Relaxed surfaces of Ti2TaC3 (Pnma)

Miller indices refer to the conventional cell with roughly a = 6.2 Å, b = 4.4 Å, c = 9.3 Å. A slab's termination, or an adsorbate's site, needn't be the most stable one. Unless it was free, the lattice is the bulk crystal's, which may come from another functional.

A (010) slab (24 C, 8 Ta and 16 Ti atoms), relaxed in r2SCAN:
48
Lattice="6.1902 0 0 0 9.2817 0 0 0 21.4696" pbc="T T F"
C 2.324 2.32 7.411
C 5.419 2.321 7.411
C 2.329 5.417 7.429
C 5.408 5.419 7.419
C 2.313 8.503 7.419
C 5.424 8.505 7.429
Ti 0.771 6.969 7.545
Ti 3.866 6.954 7.545
Ti 0.771 0.764 7.551
Ta 3.877 0.774 7.56
Ta 0.782 3.867 7.56
Ti 3.866 3.877 7.551
C 0.765 0.778 9.625
C 3.883 0.785 9.61
C 0.788 3.856 9.61
C 3.86 3.863 9.625
C 0.771 6.962 9.626
C 3.866 6.961 9.626
Ti 2.328 2.333 9.667
Ti 5.423 2.308 9.667
Ti 2.334 5.417 9.666
Ta 5.399 5.434 9.672
Ta 2.304 8.488 9.672
Ti 5.429 8.506 9.666
Ti 0.761 0.776 11.804
Ta 3.887 0.794 11.798
C 2.324 2.321 11.843
C 5.42 2.32 11.843
Ta 0.791 3.847 11.798
Ti 3.856 3.865 11.804
C 2.33 5.419 11.844
Ti 3.863 6.948 11.802
Ti 0.767 6.974 11.802
C 5.425 8.504 11.844
C 5.403 5.426 11.86
C 2.308 8.497 11.86
Ti 2.324 2.328 13.925
Ti 5.419 2.313 13.925
Ti 2.324 5.405 13.919
Ta 5.408 5.415 13.91
Ta 2.313 8.507 13.91
Ti 5.42 8.518 13.919
C 0.766 0.776 14.04
C 3.862 3.865 14.04
C 3.877 0.778 14.05
C 0.782 3.862 14.05
C 0.771 6.961 14.058
C 3.866 6.962 14.058

A (010) slab with H added as an adsorbate (24 C, 1 H, 8 Ta and 16 Ti atoms), relaxed in r2SCAN with the first 24 atoms held:
49
Lattice="6.1902 0 0 0 9.2817 0 0 0 21.4696" pbc="T T F"
C 2.324 2.32 6.161
C 5.419 2.321 6.161
C 2.329 5.417 6.179
C 5.408 5.419 6.169
C 2.313 8.503 6.169
C 5.424 8.505 6.179
Ti 0.771 0.764 6.301
Ta 3.877 0.774 6.31
Ta 0.782 3.867 6.31
Ti 3.866 3.877 6.301
Ti 0.771 6.969 6.295
Ti 3.866 6.954 6.295
C 0.765 0.778 8.375
C 3.883 0.785 8.36
Ti 2.328 2.333 8.417
Ti 5.423 2.308 8.417
C 0.788 3.856 8.36
C 3.86 3.863 8.375
Ti 2.334 5.417 8.416
Ta 5.399 5.434 8.422
C 0.771 6.962 8.376
C 3.866 6.961 8.376
Ta 2.304 8.488 8.422
Ti 5.429 8.506 8.416
Ti 0.762 0.768 10.537
Ta 3.889 0.793 10.544
Ta 0.788 3.848 10.546
Ti 3.853 3.862 10.549
Ti 0.766 6.98 10.541
C 2.327 2.322 10.6
C 5.417 2.324 10.601
C 2.334 5.419 10.608
C 5.401 5.426 10.618
Ti 3.864 6.955 10.551
C 2.31 8.498 10.611
C 5.425 8.505 10.597
Ti 2.293 2.298 12.655
Ti 5.456 2.285 12.659
Ti 2.301 5.445 12.654
Ta 5.441 5.454 12.652
Ta 2.322 8.512 12.656
Ti 5.416 8.523 12.663
C 0.774 0.789 12.789
C 3.883 0.774 12.8
C 0.787 3.872 12.796
C 0.777 6.97 12.822
C 3.874 6.977 12.802
C 3.871 3.877 12.874
H 3.637 3.576 13.929

A (010) slab with OH added as an adsorbate (24 C, 1 H, 1 O, 8 Ta and 16 Ti atoms), relaxed in r2SCAN with the first 24 atoms held:
50
Lattice="6.1902 0 0 0 9.2817 0 0 0 21.4696" pbc="T T F"
C 2.324 2.32 6.161
C 5.419 2.321 6.161
C 2.329 5.417 6.179
C 5.408 5.419 6.169
C 2.313 8.503 6.169
C 5.424 8.505 6.179
Ti 0.771 0.764 6.301
Ta 3.877 0.774 6.31
Ta 0.782 3.867 6.31
Ti 3.866 3.877 6.301
Ti 0.771 6.969 6.295
Ti 3.866 6.954 6.295
C 0.765 0.778 8.375
C 3.883 0.785 8.36
Ti 2.328 2.333 8.417
Ti 5.423 2.308 8.417
C 0.788 3.856 8.36
C 3.86 3.863 8.375
Ti 2.334 5.417 8.416
Ta 5.399 5.434 8.422
C 0.771 6.962 8.376
C 3.866 6.961 8.376
Ta 2.304 8.488 8.422
Ti 5.429 8.506 8.416
Ta 0.792 3.847 10.542
Ti 0.784 0.751 10.583
Ta 3.867 0.77 10.567
C 2.325 2.316 10.596
C 5.421 2.318 10.587
Ti 3.858 3.864 10.552
C 2.331 5.424 10.595
C 5.403 5.425 10.603
Ti 0.791 6.998 10.575
Ti 3.843 6.972 10.573
C 2.311 8.5 10.616
C 5.428 8.504 10.602
Ti 2.328 2.339 12.674
Ti 5.422 2.307 12.664
Ti 2.325 5.401 12.667
Ta 5.411 5.422 12.651
Ti 5.421 8.518 12.669
C 0.756 0.789 12.791
C 3.895 0.792 12.786
C 0.786 3.865 12.792
C 3.862 3.867 12.781
C 0.76 6.948 12.792
C 3.877 6.956 12.804
Ta 2.322 8.511 12.994
O 2.313 8.51 14.928
H 1.634 8.903 15.478

A (010) slab with OH added as an adsorbate (24 C, 1 H, 1 O, 8 Ta and 16 Ti atoms), relaxed in r2SCAN with the first 24 atoms held:
50
Lattice="6.1902 0 0 0 9.2817 0 0 0 21.4696" pbc="T T F"
C 2.324 2.32 6.161
C 5.419 2.321 6.161
C 2.329 5.417 6.179
C 5.408 5.419 6.169
C 2.313 8.503 6.169
C 5.424 8.505 6.179
Ti 0.771 0.764 6.301
Ta 3.877 0.774 6.31
Ta 0.782 3.867 6.31
Ti 3.866 3.877 6.301
Ti 0.771 6.969 6.295
Ti 3.866 6.954 6.295
C 0.765 0.778 8.375
C 3.883 0.785 8.36
Ti 2.328 2.333 8.417
Ti 5.423 2.308 8.417
C 0.788 3.856 8.36
C 3.86 3.863 8.375
Ti 2.334 5.417 8.416
Ta 5.399 5.434 8.422
C 0.771 6.962 8.376
C 3.866 6.961 8.376
Ta 2.304 8.488 8.422
Ti 5.429 8.506 8.416
Ti 0.768 6.97 10.55
Ti 0.742 0.798 10.58
Ta 3.901 0.812 10.569
C 2.324 2.321 10.605
C 5.421 2.318 10.574
Ta 0.774 3.832 10.566
Ti 3.871 3.851 10.574
C 2.329 5.42 10.585
C 5.401 5.421 10.61
Ti 3.864 6.945 10.551
C 2.306 8.498 10.605
C 5.424 8.509 10.597
Ti 2.325 2.333 12.683
Ti 2.325 5.401 12.667
Ta 5.409 5.419 12.663
Ta 2.31 8.511 12.658
Ti 5.415 8.507 12.669
C 0.781 0.759 12.8
C 3.86 0.757 12.79
C 0.8 3.883 12.791
C 3.849 3.879 12.79
C 0.768 6.959 12.802
C 3.866 6.96 12.801
Ti 5.415 2.311 13.056
O 5.42 2.309 14.896
H 6.043 1.839 15.451
